Relaxed structures from a DFT study of TiCl4 adsorbed on hydroxylated wurtzite ZnO(10-10), with 3.0 terminal OH, 3.0 bridging OH and 3.0 H2O per nm²

They can include metastable forms and reference structures, such as a clean host or a free molecule. Learned potentials proposed many of the starting structures, and made any amorphous part.

A slab (Cl4H32O80TiZn64), relaxed in r2SCAN+rVV10 with the first 88 atoms held:
181
Lattice="12.9027 0 0 0 10.3924 0 0 0 35" pbc="T T F"
H 1.854 4.167 5.003
H 8.318 4.17 5.008
H 1.847 9.373 5
H 8.319 9.37 5.009
H 6.069 4.037 5.57
H 12.515 4.037 5.569
H 6.075 9.238 5.571
H 12.517 9.236 5.568
O 1.286 4.003 5.761
O 5.088 4.026 5.765
O 7.744 4.007 5.762
O 11.533 4.026 5.764
O 1.282 9.206 5.76
O 5.092 9.226 5.764
O 7.747 9.205 5.763
O 11.533 9.224 5.76
H 4.942 3.122 6.176
H 11.389 3.121 6.174
H 4.946 8.321 6.171
H 11.388 8.32 6.169
H 1.544 2.453 6.562
H 7.999 2.456 6.565
H 1.546 7.647 6.561
H 8.002 7.651 6.565
O 4.84 1.925 7.349
O 11.291 1.925 7.347
Zn 1.596 5.087 7.326
Zn 8.048 5.091 7.327
O 4.841 7.121 7.347
O 11.292 7.121 7.347
Zn 1.595 10.286 7.326
Zn 8.048 10.287 7.33
Zn 4.858 0.016 7.388
Zn 11.307 0.016 7.384
O 1.598 1.899 7.387
O 8.049 1.902 7.389
Zn 4.857 5.213 7.388
Zn 11.308 5.212 7.388
O 1.599 7.095 7.386
O 8.051 7.097 7.39
Zn 3.285 2.573 8.286
Zn 6.37 2.577 8.334
Zn 9.738 2.574 8.288
Zn 12.822 2.575 8.333
O 3.223 4.545 8.29
O 9.675 4.546 8.292
Zn 3.287 7.769 8.285
Zn 6.372 7.772 8.333
Zn 9.739 7.77 8.288
Zn 12.823 7.772 8.332
O 3.223 9.742 8.289
O 9.676 9.742 8.292
O 0.008 4.541 8.365
O 6.46 4.542 8.366
O 0.007 9.737 8.365
O 6.46 9.737 8.367
O 3.217 1.942 10.145
O 9.669 1.943 10.146
O 3.217 7.139 10.144
O 9.669 7.139 10.147
O 0 1.941 10.18
O 6.451 1.942 10.181
Zn 0.002 5.164 10.217
Zn 3.221 5.161 10.169
Zn 6.453 5.164 10.218
Zn 9.673 5.161 10.171
O 0 7.138 10.18
O 6.451 7.138 10.181
Zn 0.001 10.359 10.217
Zn 3.221 10.357 10.169
Zn 6.452 10.36 10.218
Zn 9.673 10.357 10.171
Zn 1.617 2.58 11.08
Zn 4.825 2.575 11.082
Zn 8.068 2.58 11.08
Zn 11.278 2.576 11.082
O 1.624 4.546 11.136
O 4.824 4.545 11.131
O 8.075 4.546 11.136
O 11.277 4.545 11.132
Zn 1.617 7.777 11.079
Zn 4.826 7.771 11.081
Zn 8.068 7.777 11.08
Zn 11.279 7.772 11.082
O 1.623 9.742 11.136
O 4.824 9.74 11.131
O 8.075 9.743 11.136
O 11.276 9.74 11.132
O 1.599 1.959 12.948
Zn 11.287 0 12.98
O 4.853 1.959 12.96
O 8.065 1.958 12.962
O 11.284 1.968 12.965
Zn 1.615 5.201 12.977
Zn 4.846 5.174 12.988
Zn 8.053 5.19 12.988
Zn 11.29 5.192 12.979
O 4.839 7.149 12.953
O 1.597 7.17 12.95
O 8.05 7.163 12.952
O 11.29 7.167 12.959
Zn 1.604 10.386 12.987
Zn 4.837 10.381 12.983
Zn 8.058 10.384 12.988
Zn 0.001 2.6 13.897
Zn 3.221 2.58 13.877
Zn 6.462 2.565 13.938
Zn 9.666 2.585 13.92
O 6.457 4.542 13.922
O 0.009 4.573 13.907
O 3.215 4.551 13.885
O 9.673 4.551 13.877
Zn -0.001 7.778 13.91
Zn 3.221 7.781 13.877
Zn 6.443 7.765 13.92
Zn 9.662 7.794 13.872
O 6.452 9.745 13.917
O 3.215 9.753 13.902
O 9.681 9.772 13.935
O 12.89 9.758 13.942
O 3.21 1.943 15.717
Zn 3.28 5.199 15.728
Zn 9.748 5.177 15.72
O 3.192 7.163 15.721
O 9.658 7.152 15.707
Zn 0.003 0.038 15.764
Zn 9.639 0.068 15.752
O 6.47 1.933 15.815
O 0.002 1.978 15.769
O 9.657 2.004 15.803
Zn 6.382 5.157 15.794
Zn 12.869 5.194 15.767
O 6.432 7.132 15.783
O 0.006 7.182 15.791
Zn 3.3 10.376 15.753
Zn 6.359 10.363 15.778
O 8.047 9.617 16.639
Zn 4.818 2.627 16.697
Zn 11.28 2.669 16.715
O 1.619 4.507 16.69
O 4.801 4.527 16.674
O 8.1 4.541 16.659
O 11.302 4.574 16.673
Zn 11.255 7.668 16.704
Zn 4.811 7.793 16.713
O 1.603 9.715 16.716
O 4.823 9.704 16.729
O 11.27 9.677 16.694
Zn 1.63 2.509 16.774
Zn 8.056 7.624 16.773
Zn 1.628 7.709 16.791
Zn 7.987 2.56 16.919
H 1.668 5.068 17.514
H 8.139 5.088 17.496
H 8.114 10.093 17.498
H 1.694 10.299 17.526
H 11.239 9.978 17.624
H 4.75 0.504 17.911
H 4.735 5.695 17.915
H 11.184 5.669 17.953
O 8.566 1.2 18.237
O 2.01 1.396 18.301
O 4.603 1.412 18.312
O 1.915 6.588 18.32
O 4.582 6.6 18.314
O 8.401 6.562 18.322
O 11.052 6.58 18.349
H 3.613 1.423 18.511
H 3.605 6.607 18.522
H 10.072 6.604 18.566
O 6.668 3.212 18.675
Cl 11.715 1.74 18.777
H 1.418 1.522 19.049
H 6.158 2.473 19.045
H 1.354 6.736 19.087
H 7.893 6.749 19.116
H 7.328 3.44 19.354
Ti 9.363 1.207 19.729
Cl 10.265 9.46 19.779
Cl 9.429 3.473 20.224
Cl 7.721 0.756 21.186

A slab (Cl4H32O80TiZn64), relaxed in r2SCAN+rVV10 with the first 88 atoms held:
181
Lattice="12.9027 0 0 0 10.3924 0 0 0 35" pbc="T T F"
H 1.854 4.167 5.003
H 8.318 4.17 5.008
H 1.847 9.373 5
H 8.319 9.37 5.009
H 6.069 4.037 5.57
H 12.515 4.037 5.569
H 6.075 9.238 5.571
H 12.517 9.236 5.568
O 1.286 4.003 5.761
O 5.088 4.026 5.765
O 7.744 4.007 5.762
O 11.533 4.026 5.764
O 1.282 9.206 5.76
O 5.092 9.226 5.764
O 7.747 9.205 5.763
O 11.533 9.224 5.76
H 4.942 3.122 6.176
H 11.389 3.121 6.174
H 4.946 8.321 6.171
H 11.388 8.32 6.169
H 1.544 2.453 6.562
H 7.999 2.456 6.565
H 1.546 7.647 6.561
H 8.002 7.651 6.565
O 4.84 1.925 7.349
O 11.291 1.925 7.347
Zn 1.596 5.087 7.326
Zn 8.048 5.091 7.327
O 4.841 7.121 7.347
O 11.292 7.121 7.347
Zn 1.595 10.286 7.326
Zn 8.048 10.287 7.33
Zn 4.858 0.016 7.388
Zn 11.307 0.016 7.384
O 1.598 1.899 7.387
O 8.049 1.902 7.389
Zn 4.857 5.213 7.388
Zn 11.308 5.212 7.388
O 1.599 7.095 7.386
O 8.051 7.097 7.39
Zn 3.285 2.573 8.286
Zn 6.37 2.577 8.334
Zn 9.738 2.574 8.288
Zn 12.822 2.575 8.333
O 3.223 4.545 8.29
O 9.675 4.546 8.292
Zn 3.287 7.769 8.285
Zn 6.372 7.772 8.333
Zn 9.739 7.77 8.288
Zn 12.823 7.772 8.332
O 3.223 9.742 8.289
O 9.676 9.742 8.292
O 0.008 4.541 8.365
O 6.46 4.542 8.366
O 0.007 9.737 8.365
O 6.46 9.737 8.367
O 3.217 1.942 10.145
O 9.669 1.943 10.146
O 3.217 7.139 10.144
O 9.669 7.139 10.147
O 0 1.941 10.18
O 6.451 1.942 10.181
Zn 0.002 5.164 10.217
Zn 3.221 5.161 10.169
Zn 6.453 5.164 10.218
Zn 9.673 5.161 10.171
O 0 7.138 10.18
O 6.451 7.138 10.181
Zn 0.001 10.359 10.217
Zn 3.221 10.357 10.169
Zn 6.452 10.36 10.218
Zn 9.673 10.357 10.171
Zn 1.617 2.58 11.08
Zn 4.825 2.575 11.082
Zn 8.068 2.58 11.08
Zn 11.278 2.576 11.082
O 1.624 4.546 11.136
O 4.824 4.545 11.131
O 8.075 4.546 11.136
O 11.277 4.545 11.132
Zn 1.617 7.777 11.079
Zn 4.826 7.771 11.081
Zn 8.068 7.777 11.08
Zn 11.279 7.772 11.082
O 1.623 9.742 11.136
O 4.824 9.74 11.131
O 8.075 9.743 11.136
O 11.276 9.74 11.132
O 8.055 1.959 12.947
O 1.593 7.163 12.949
O 8.053 7.167 12.949
Zn 1.611 0.003 12.979
Zn 4.839 0 12.979
Zn 11.284 0 12.979
O 1.615 1.967 12.966
O 4.827 1.969 12.98
O 11.305 1.97 12.968
Zn 1.601 5.19 12.986
Zn 4.833 5.171 12.991
Zn 8.076 5.199 12.98
Zn 11.283 5.185 12.981
O 4.839 7.152 12.956
O 11.284 7.159 12.952
Zn 8.059 10.388 12.983
Zn 0.014 2.585 13.938
Zn 3.212 2.576 13.947
Zn 6.459 2.597 13.912
Zn 9.666 2.589 13.886
O 3.206 4.541 13.888
O 6.47 4.567 13.892
O 9.673 4.561 13.911
O 12.895 4.559 13.91
Zn 3.214 7.78 13.862
Zn 6.451 7.765 13.909
Zn 9.667 7.782 13.885
Zn 12.889 7.786 13.899
O 6.445 9.746 13.921
O 0.004 9.765 13.911
O 3.224 9.76 13.919
O 9.669 9.755 13.901
Zn 3.222 0.019 15.74
Zn 6.472 0.027 15.744
Zn 9.733 0 15.746
Zn 12.826 0.027 15.749
O 9.661 1.959 15.728
Zn 3.277 5.171 15.742
O 3.19 7.152 15.705
O 9.647 7.166 15.729
O 0.059 1.988 15.826
O 3.182 1.954 15.842
O 6.487 1.966 15.775
Zn 6.439 5.169 15.765
Zn 9.739 5.2 15.764
Zn 12.787 5.199 15.759
O 6.472 7.16 15.788
O 12.861 7.171 15.767
O 4.854 4.542 16.592
O 1.564 4.574 16.645
O 4.835 9.613 16.637
Zn 11.271 2.635 16.663
Zn 4.857 2.655 16.74
O 8.088 4.496 16.7
O 11.271 4.536 16.732
Zn 4.816 7.616 16.695
Zn 1.584 7.656 16.732
Zn 11.249 7.834 16.709
O 1.604 9.673 16.676
O 8.064 9.711 16.716
O 11.291 9.747 16.705
Zn 8.075 2.502 16.849
Zn 8.075 7.71 16.806
Zn 1.653 2.589 16.924
H 8.114 5.037 17.535
H 1.642 5.099 17.486
H 1.513 10.099 17.548
H 4.868 10.148 17.471
H 8.166 10.3 17.53
H 11.208 0.484 17.804
H 11.186 5.754 17.938
O 4.992 1.267 18.154
H 4.739 5.719 18.186
O 8.532 1.345 18.312
O 11.136 1.385 18.278
O 8.392 6.6 18.33
O 1.926 6.66 18.321
O 11.028 6.661 18.324
O 4.521 6.654 18.398
O 0.975 1.307 18.459
H 10.152 1.418 18.523
H 3.518 6.645 18.549
H 10.042 6.657 18.524
H 0.032 1.389 18.713
Cl 3.038 3.475 19.039
H 7.993 1.44 19.11
H 7.84 6.717 19.11
H 1.387 6.81 19.103
H 1.531 1.323 19.273
Cl 6.23 3.749 19.613
Ti 4.829 1.893 19.725
Cl 3.061 0.683 20.66
Cl 6.368 0.694 20.885

A slab (Cl4H32O80TiZn64), relaxed in r2SCAN+rVV10 with the first 88 atoms held:
181
Lattice="12.9027 0 0 0 10.3924 0 0 0 35" pbc="T T F"
H 1.854 4.167 5.003
H 8.318 4.17 5.008
H 1.847 9.373 5
H 8.319 9.37 5.009
H 6.069 4.037 5.57
H 12.515 4.037 5.569
H 6.075 9.238 5.571
H 12.517 9.236 5.568
O 1.286 4.003 5.761
O 5.088 4.026 5.765
O 7.744 4.007 5.762
O 11.533 4.026 5.764
O 1.282 9.206 5.76
O 5.092 9.226 5.764
O 7.747 9.205 5.763
O 11.533 9.224 5.76
H 4.942 3.122 6.176
H 11.389 3.121 6.174
H 4.946 8.321 6.171
H 11.388 8.32 6.169
H 1.544 2.453 6.562
H 7.999 2.456 6.565
H 1.546 7.647 6.561
H 8.002 7.651 6.565
O 4.84 1.925 7.349
O 11.291 1.925 7.347
Zn 1.596 5.087 7.326
Zn 8.048 5.091 7.327
O 4.841 7.121 7.347
O 11.292 7.121 7.347
Zn 1.595 10.286 7.326
Zn 8.048 10.287 7.33
Zn 4.858 0.016 7.388
Zn 11.307 0.016 7.384
O 1.598 1.899 7.387
O 8.049 1.902 7.389
Zn 4.857 5.213 7.388
Zn 11.308 5.212 7.388
O 1.599 7.095 7.386
O 8.051 7.097 7.39
Zn 3.285 2.573 8.286
Zn 6.37 2.577 8.334
Zn 9.738 2.574 8.288
Zn 12.822 2.575 8.333
O 3.223 4.545 8.29
O 9.675 4.546 8.292
Zn 3.287 7.769 8.285
Zn 6.372 7.772 8.333
Zn 9.739 7.77 8.288
Zn 12.823 7.772 8.332
O 3.223 9.742 8.289
O 9.676 9.742 8.292
O 0.008 4.541 8.365
O 6.46 4.542 8.366
O 0.007 9.737 8.365
O 6.46 9.737 8.367
O 3.217 1.942 10.145
O 9.669 1.943 10.146
O 3.217 7.139 10.144
O 9.669 7.139 10.147
O 0 1.941 10.18
O 6.451 1.942 10.181
Zn 0.002 5.164 10.217
Zn 3.221 5.161 10.169
Zn 6.453 5.164 10.218
Zn 9.673 5.161 10.171
O 0 7.138 10.18
O 6.451 7.138 10.181
Zn 0.001 10.359 10.217
Zn 3.221 10.357 10.169
Zn 6.452 10.36 10.218
Zn 9.673 10.357 10.171
Zn 1.617 2.58 11.08
Zn 4.825 2.575 11.082
Zn 8.068 2.58 11.08
Zn 11.278 2.576 11.082
O 1.624 4.546 11.136
O 4.824 4.545 11.131
O 8.075 4.546 11.136
O 11.277 4.545 11.132
Zn 1.617 7.777 11.079
Zn 4.826 7.771 11.081
Zn 8.068 7.777 11.08
Zn 11.279 7.772 11.082
O 1.623 9.742 11.136
O 4.824 9.74 11.131
O 8.075 9.743 11.136
O 11.276 9.74 11.132
O 4.817 1.949 12.944
O 1.596 7.146 12.934
Zn 1.607 0.011 12.98
Zn 8.066 0.004 12.979
O 1.576 1.978 12.956
O 8.078 1.977 12.972
O 11.3 1.963 12.964
Zn 1.582 5.178 13.004
Zn 4.818 5.194 12.971
Zn 8.084 5.179 12.992
Zn 11.304 5.191 12.987
O 8.082 7.149 12.96
O 4.853 7.163 12.959
O 11.286 7.163 12.964
Zn 4.83 10.37 12.982
Zn 11.297 10.381 12.982
Zn 3.198 2.586 13.882
Zn 6.427 2.585 13.856
Zn 9.705 2.586 13.91
O 3.215 4.556 13.891
O 6.446 4.556 13.879
O 9.695 4.561 13.941
Zn 0.008 7.785 13.904
Zn 3.205 7.785 13.853
Zn 6.475 7.757 13.905
Zn 9.68 7.779 13.923
O 6.46 9.731 13.888
O 0.009 9.764 13.914
O 3.212 9.756 13.894
O 9.669 9.752 13.891
Zn 12.894 2.588 13.961
O 12.883 4.566 13.98
Zn 3.265 0.009 15.745
O 6.388 1.908 15.714
O 3.174 1.967 15.723
Zn 3.294 5.192 15.743
Zn 6.329 5.197 15.724
O 0.03 7.141 15.749
O 3.205 7.151 15.687
Zn 6.351 10.332 15.737
Zn 9.772 10.374 15.731
Zn 12.869 0.031 15.766
O 9.721 1.949 15.788
O 12.868 2.009 15.84
Zn 9.741 5.221 15.775
O 6.486 7.157 15.804
O 9.669 7.182 15.804
Zn 12.832 5.185 15.857
Zn 8.029 2.45 16.541
O 8.018 4.426 16.505
Zn 4.793 7.83 16.614
O 8.085 9.721 16.648
O 11.302 9.698 16.632
Zn 4.784 2.632 16.661
O 1.641 4.508 16.66
O 4.834 4.539 16.722
Zn 11.324 7.785 16.723
O 1.608 9.7 16.686
O 4.811 9.732 16.69
Zn 1.614 7.69 16.779
Zn 1.595 2.502 16.854
Zn 11.257 2.581 16.914
O 11.246 4.623 16.876
Zn 8.046 7.683 16.87
H 8.066 4.763 17.424
H 1.71 5.007 17.511
H 8.015 10.088 17.543
H 1.702 10.254 17.513
H 11.409 0.224 17.803
H 4.828 0.535 17.88
H 4.816 5.811 17.96
O 11.614 1.113 18.284
O 2.1 1.348 18.313
O 4.712 1.441 18.296
O 2.141 6.647 18.303
O 4.643 6.724 18.315
H 3.723 1.44 18.515
O 7.94 1.762 18.455
H 3.613 6.714 18.485
O 9.914 3.294 18.708
Cl 8.718 6.243 18.671
H 8.677 2.365 18.82
Cl 11.879 7.136 18.817
O 6.781 8.461 18.777
H 7.117 1.889 18.946
Ti 10.876 4.68 18.933
H 6 7.878 18.86
H 11.107 1.215 19.095
H 1.538 1.5 19.081
H 1.541 6.71 19.053
Cl 0.089 3.775 19.248
H 7.359 8.163 19.49
Cl 10.558 5.065 21.14

A slab (H32O80Zn64), relaxed in r2SCAN+rVV10 with the first 88 atoms held:
176
Lattice="12.9027 0 0 0 10.3924 0 0 0 31" pbc="T T F"
H 1.854 4.167 5.003
H 8.318 4.17 5.008
H 1.847 9.373 5
H 8.319 9.37 5.009
H 6.069 4.037 5.57
H 12.515 4.037 5.569
H 6.075 9.238 5.571
H 12.517 9.236 5.568
O 1.286 4.003 5.761
O 5.088 4.026 5.765
O 7.744 4.007 5.762
O 11.533 4.026 5.764
O 1.282 9.206 5.76
O 5.092 9.226 5.764
O 7.747 9.205 5.763
O 11.533 9.224 5.76
H 4.942 3.122 6.176
H 11.389 3.121 6.174
H 4.946 8.321 6.171
H 11.388 8.32 6.169
H 1.544 2.453 6.562
H 7.999 2.456 6.565
H 1.546 7.647 6.561
H 8.002 7.651 6.565
O 4.84 1.925 7.349
O 11.291 1.925 7.347
Zn 1.596 5.087 7.326
Zn 8.048 5.091 7.327
O 4.841 7.121 7.347
O 11.292 7.121 7.347
Zn 1.595 10.286 7.326
Zn 8.048 10.287 7.33
Zn 4.858 0.016 7.388
Zn 11.307 0.016 7.384
O 1.598 1.899 7.387
O 8.049 1.902 7.389
Zn 4.857 5.213 7.388
Zn 11.308 5.212 7.388
O 1.599 7.095 7.386
O 8.051 7.097 7.39
Zn 3.285 2.573 8.286
Zn 6.37 2.577 8.334
Zn 9.738 2.574 8.288
Zn 12.822 2.575 8.333
O 3.223 4.545 8.29
O 9.675 4.546 8.292
Zn 3.287 7.769 8.285
Zn 6.372 7.772 8.333
Zn 9.739 7.77 8.288
Zn 12.823 7.772 8.332
O 3.223 9.742 8.289
O 9.676 9.742 8.292
O 0.008 4.541 8.365
O 6.46 4.542 8.366
O 0.007 9.737 8.365
O 6.46 9.737 8.367
O 3.217 1.942 10.145
O 9.669 1.943 10.146
O 3.217 7.139 10.144
O 9.669 7.139 10.147
O 0 1.941 10.18
O 6.451 1.942 10.181
Zn 0.002 5.164 10.217
Zn 3.221 5.161 10.169
Zn 6.453 5.164 10.218
Zn 9.673 5.161 10.171
O 0 7.138 10.18
O 6.451 7.138 10.181
Zn 0.001 10.359 10.217
Zn 3.221 10.357 10.169
Zn 6.452 10.36 10.218
Zn 9.673 10.357 10.171
Zn 1.617 2.58 11.08
Zn 4.825 2.575 11.082
Zn 8.068 2.58 11.08
Zn 11.278 2.576 11.082
O 1.624 4.546 11.136
O 4.824 4.545 11.131
O 8.075 4.546 11.136
O 11.277 4.545 11.132
Zn 1.617 7.777 11.079
Zn 4.826 7.771 11.081
Zn 8.068 7.777 11.08
Zn 11.279 7.772 11.082
O 1.623 9.742 11.136
O 4.824 9.74 11.131
O 8.075 9.743 11.136
O 11.276 9.74 11.132
O 8.033 1.941 12.93
O 8.032 7.156 12.947
Zn 1.606 0.007 12.979
Zn 11.28 0.001 12.979
O 1.574 1.974 12.977
O 4.849 1.966 12.971
O 11.312 1.965 12.953
Zn 1.617 5.192 12.985
Zn 4.86 5.175 12.99
Zn 8.038 5.188 12.989
Zn 11.298 5.186 12.98
O 4.85 7.15 12.955
O 1.605 7.163 12.951
O 11.304 7.159 12.955
Zn 4.857 10.383 12.991
Zn 8.045 10.365 12.999
Zn 9.652 2.588 13.818
Zn 9.654 7.774 13.849
Zn 3.219 2.59 13.868
O 6.454 4.53 13.939
O 0.012 4.562 13.925
O 3.224 4.561 13.903
O 9.673 4.557 13.867
Zn 0.006 7.785 13.894
Zn 3.233 7.78 13.867
Zn 6.447 7.785 13.942
O 9.69 9.738 13.891
O 3.211 9.755 13.891
O 12.896 9.77 13.948
Zn 6.475 2.544 13.97
Zn 12.877 2.592 13.961
O 6.442 9.76 13.954
O 9.636 1.931 15.621
Zn 9.519 0 15.729
Zn 12.896 0.07 15.747
O 3.192 1.962 15.726
Zn 3.323 5.206 15.743
Zn 9.726 5.175 15.716
O 9.648 7.142 15.687
O 3.219 7.172 15.724
Zn 3.32 10.39 15.723
Zn 6.411 5.163 15.808
Zn 12.851 5.182 15.778
O 6.441 7.131 15.798
O 0.021 7.179 15.778
O 6.524 1.955 15.853
O 12.818 2.006 15.898
Zn 6.491 10.35 15.886
Zn 4.849 2.623 16.63
Zn 11.249 7.663 16.624
O 1.632 4.535 16.694
O 4.829 4.529 16.732
O 8.099 4.512 16.678
O 11.289 4.588 16.703
Zn 4.842 7.831 16.698
O 1.602 9.739 16.704
O 4.821 9.747 16.736
O 8.084 9.702 16.741
O 11.287 9.683 16.706
Zn 1.621 2.539 16.776
Zn 11.106 2.667 16.755
Zn 1.642 7.72 16.752
Zn 8.066 7.796 16.766
Zn 8.187 2.486 16.912
H 1.678 5.098 17.514
H 8.154 5.08 17.492
H 1.689 10.287 17.526
H 11.243 9.99 17.619
H 4.738 0.469 17.807
H 4.735 5.732 17.91
H 11.163 5.734 17.937
O 9.858 2.255 18.245
O 4.638 1.381 18.278
O 1.977 1.458 18.345
O 1.915 6.643 18.327
O 4.588 6.636 18.32
O 8.412 6.626 18.286
O 11.005 6.646 18.333
H 9.849 1.337 18.533
H 3.664 1.436 18.501
H 3.611 6.652 18.517
H 10 6.654 18.485
O 7.087 2.469 18.727
H 6.256 1.963 18.839
H 1.496 1.677 19.146
H 1.325 6.797 19.07
H 7.855 6.772 19.055
H 7.7 2.243 19.433
